Relaxed structures: Fm-3m PbF2(110) on Cmcm TlI(010)

4 cells of PbF2(110) on 4 of TlI(010), with [1-1-2] along [10-1]; the film is strained by +2.1% and −4.4% in the plane and +1.5% along its normal. The learned potential PET-MAD placed the film on the substrate, for up to three pairs of terminations. DFT then relaxed up to 6 Å on each side of the interface, with the rest of the substrate held and the rest of the film rigid, and the same atoms of each slab alone.

The interface (72 F, 24 I, 36 Pb and 24 Tl atoms), relaxed in r2SCAN+rVV10:
156
Lattice="4.5926 5.2152 0 -9.1852 10.4305 0 0 0 50.4" pbc="T T F"
Tl -2.298 3.899 7.12
Tl 2.294 3.899 7.12
Tl -6.891 9.114 7.12
Tl -2.298 9.114 7.12
I -0.006 1.3 7.478
I -4.598 6.515 7.478
I -0.006 6.515 7.478
I -4.598 11.73 7.478
I -2.289 3.916 10.43
I 2.303 3.916 10.43
I -6.882 9.131 10.43
I -2.289 9.131 10.43
Tl 0.001 1.306 10.793
Tl -4.592 6.521 10.793
Tl 0.001 6.521 10.793
Tl -4.592 11.737 10.793
Tl 0 3.911 13.531
Tl -4.593 9.127 13.531
Tl 0 9.127 13.531
Tl -4.593 14.342 13.531
I -2.296 6.519 13.93
I 2.296 6.519 13.93
I -6.889 11.734 13.93
I -2.296 11.734 13.93
I 0 3.911 16.853
I -4.593 9.127 16.853
I 0 9.127 16.853
I -4.593 14.342 16.853
Tl -2.296 6.519 17.251
Tl 2.296 6.519 17.251
Tl -6.889 11.734 17.251
Tl -2.296 11.734 17.251
Tl -2.293 3.916 20.008
Tl 2.318 3.877 20.001
Tl -6.888 9.036 20.037
Tl -2.279 9.203 20.041
I 0.009 1.277 20.267
I 0.01 6.518 20.259
I -4.503 6.541 20.418
I -4.659 11.689 20.42
I -6.957 8.897 23.343
I -2.209 9.301 23.348
I -2.28 3.785 23.396
I 2.305 3.992 23.388
Tl -0.008 1.291 23.529
Tl 0.037 6.476 23.511
Tl -4.348 6.484 23.82
Tl -4.83 11.742 23.864
F -0.772 1.492 26.47
Pb 0.033 3.844 26.46
F 0.853 6.178 26.469
Pb -1.13 7.824 26.544
F -0.25 10.145 26.49
Pb -7.983 10.269 26.537
F -7.209 12.585 26.538
F -4.284 13.16 26.475
F -1.887 5.506 26.566
Pb -2.259 11.652 26.564
F -6.056 8.735 26.713
F -3.057 9.362 26.712
F -1.321 3.556 28.408
F 1.393 4.109 28.399
Pb -3.369 5.148 28.435
Pb 2.338 6.44 28.359
F 0.266 8.027 28.449
Pb -5.745 12.944 28.427
F -4.783 15.276 28.448
F -5.481 6.685 28.479
F -2.469 7.462 28.497
Pb -4.559 9.047 28.545
F -6.652 10.632 28.497
F -3.629 11.411 28.482
F -0.834 1.509 30.646
F 0.915 6.162 30.642
Pb 0.038 3.837 30.663
F -1.971 5.396 30.66
Pb -1.085 7.737 30.68
F -6.01 8.777 30.689
F -3.106 9.311 30.691
F -0.239 10.079 30.664
Pb -8.028 10.352 30.683
Pb -2.259 11.652 30.69
F -7.143 12.693 30.655
F -4.279 13.227 30.66
F -1.383 3.555 32.751
F 1.454 4.112 32.751
Pb -3.408 5.135 32.753
Pb 2.333 6.438 32.753
F -5.435 6.719 32.751
F -2.532 7.466 32.751
F 0.306 8.023 32.751
Pb -4.556 9.046 32.753
F -6.583 10.631 32.751
F -3.68 11.377 32.751
Pb -5.704 12.957 32.753
F -4.828 15.289 32.751
F -0.842 1.504 34.865
Pb 0.036 3.831 34.867
F -1.99 5.416 34.865
F 0.913 6.162 34.865
Pb -1.112 7.742 34.867
F -5.976 8.77 34.865
F -3.138 9.327 34.865
F -0.235 10.074 34.865
Pb -8.001 10.35 34.867
Pb -2.26 11.654 34.867
F -7.124 12.681 34.865
F -4.287 13.239 34.865
F -1.383 3.555 36.98
F 1.454 4.112 36.98
Pb -3.408 5.135 36.982
Pb 2.333 6.438 36.982
F -5.435 6.719 36.98
F -2.532 7.466 36.98
F 0.306 8.023 36.98
Pb -4.556 9.046 36.982
F -6.583 10.631 36.98
F -3.68 11.377 36.98
Pb -5.704 12.957 36.982
F -4.828 15.289 36.98
F -0.823 1.492 39.077
Pb 0.04 3.829 39.064
F -1.971 5.403 39.077
F 0.904 6.167 39.08
Pb -1.108 7.74 39.064
F -5.985 8.775 39.08
F -3.12 9.315 39.077
F -0.245 10.079 39.08
Pb -7.997 10.348 39.064
Pb -2.256 11.652 39.064
F -7.134 12.686 39.08
F -4.268 13.226 39.077
F -1.31 3.554 41.31
F 1.386 4.111 41.308
Pb -3.406 5.133 41.326
Pb 2.335 6.436 41.326
F -5.503 6.719 41.308
F -2.458 7.465 41.31
F 0.238 8.023 41.308
Pb -4.554 9.044 41.326
F -6.651 10.63 41.308
F -3.606 11.377 41.31
Pb -5.702 12.956 41.326
F -4.754 15.288 41.31
F -0.756 1.511 43.193
Pb 0.041 3.822 43.248
F -1.904 5.422 43.193
F 0.835 6.16 43.191
Pb -1.107 7.733 43.248
F -6.054 8.768 43.191
F -3.052 9.334 43.193
F -0.314 10.072 43.191
Pb -7.996 10.341 43.248
Pb -2.255 11.645 43.248
F -7.202 12.679 43.191
F -4.2 13.245 43.193

The strained slab of Fm-3m PbF2(110) alone (72 F and 36 Pb atoms), relaxed in r2SCAN+rVV10:
108
Lattice="4.5926 5.2152 0 -9.1852 10.4305 0 0 0 30.24" pbc="T T F"
F -0.752 1.503 6.824
Pb 0.044 3.823 6.769
F -1.904 5.412 6.815
F 0.835 6.157 6.817
Pb -1.113 7.733 6.77
F -6.056 8.758 6.821
F -3.054 9.33 6.824
F -0.317 10.062 6.823
Pb -7.996 10.345 6.774
Pb -2.258 11.647 6.768
F -7.201 12.669 6.825
F -4.199 13.24 6.826
F -1.304 3.556 8.685
F 1.387 4.099 8.689
Pb -3.403 5.129 8.676
Pb 2.337 6.437 8.677
F -5.502 6.708 8.682
F -2.456 7.466 8.688
F 0.233 8.012 8.685
Pb -4.555 9.042 8.68
F -6.654 10.62 8.692
F -3.605 11.376 8.685
Pb -5.703 12.954 8.682
F -4.749 15.288 8.688
F -0.823 1.48 10.918
Pb 0.037 3.826 10.928
F -1.972 5.394 10.913
F 0.899 6.172 10.913
Pb -1.112 7.738 10.929
F -5.992 8.776 10.915
F -3.116 9.312 10.915
F -0.249 10.083 10.913
Pb -7.999 10.345 10.932
Pb -2.256 11.651 10.927
F -7.14 12.691 10.918
F -4.265 13.214 10.917
F -1.382 3.549 13.006
F 1.456 4.106 13.006
Pb -3.406 5.129 13.008
Pb 2.334 6.433 13.008
F -5.433 6.714 13.006
F -2.53 7.461 13.006
F 0.308 8.018 13.006
Pb -4.555 9.041 13.008
F -6.581 10.625 13.006
F -3.678 11.372 13.006
Pb -5.703 12.952 13.008
F -4.826 15.283 13.006
F -0.84 1.499 15.12
Pb 0.038 3.825 15.123
F -1.989 5.41 15.12
F 0.914 6.157 15.121
Pb -1.11 7.737 15.123
F -5.975 8.764 15.121
F -3.137 9.322 15.12
F -0.234 10.068 15.121
Pb -7.999 10.344 15.123
Pb -2.258 11.648 15.123
F -7.123 12.676 15.121
F -4.285 13.233 15.12
F -1.382 3.549 17.235
F 1.456 4.106 17.235
Pb -3.406 5.129 17.237
Pb 2.334 6.433 17.237
F -5.433 6.714 17.235
F -2.53 7.461 17.235
F 0.308 8.018 17.235
Pb -4.555 9.041 17.237
F -6.581 10.625 17.235
F -3.678 11.372 17.235
Pb -5.703 12.952 17.237
F -4.826 15.283 17.235
F -0.822 1.486 19.332
Pb 0.041 3.823 19.32
F -1.97 5.398 19.332
F 0.905 6.162 19.335
Pb -1.107 7.735 19.32
F -5.984 8.769 19.335
F -3.118 9.309 19.332
F -0.243 10.073 19.335
Pb -7.996 10.342 19.32
Pb -2.255 11.646 19.32
F -7.132 12.681 19.335
F -4.266 13.221 19.332
F -1.308 3.548 21.565
F 1.388 4.106 21.564
Pb -3.404 5.127 21.581
Pb 2.336 6.431 21.581
F -5.501 6.713 21.564
F -2.457 7.46 21.565
F 0.24 8.017 21.564
Pb -4.553 9.039 21.581
F -6.649 10.625 21.564
F -3.605 11.371 21.565
Pb -5.701 12.95 21.581
F -4.753 15.283 21.565
F -0.754 1.505 23.449
F -1.903 5.417 23.449
F 0.836 6.154 23.446
F -6.053 8.762 23.446
F -3.051 9.328 23.449
F -0.312 10.066 23.446
F -7.201 12.674 23.446
F -4.199 13.24 23.449
Pb 0.043 3.816 23.503
Pb -1.105 7.728 23.503
Pb -7.994 10.335 23.503
Pb -2.253 11.639 23.503
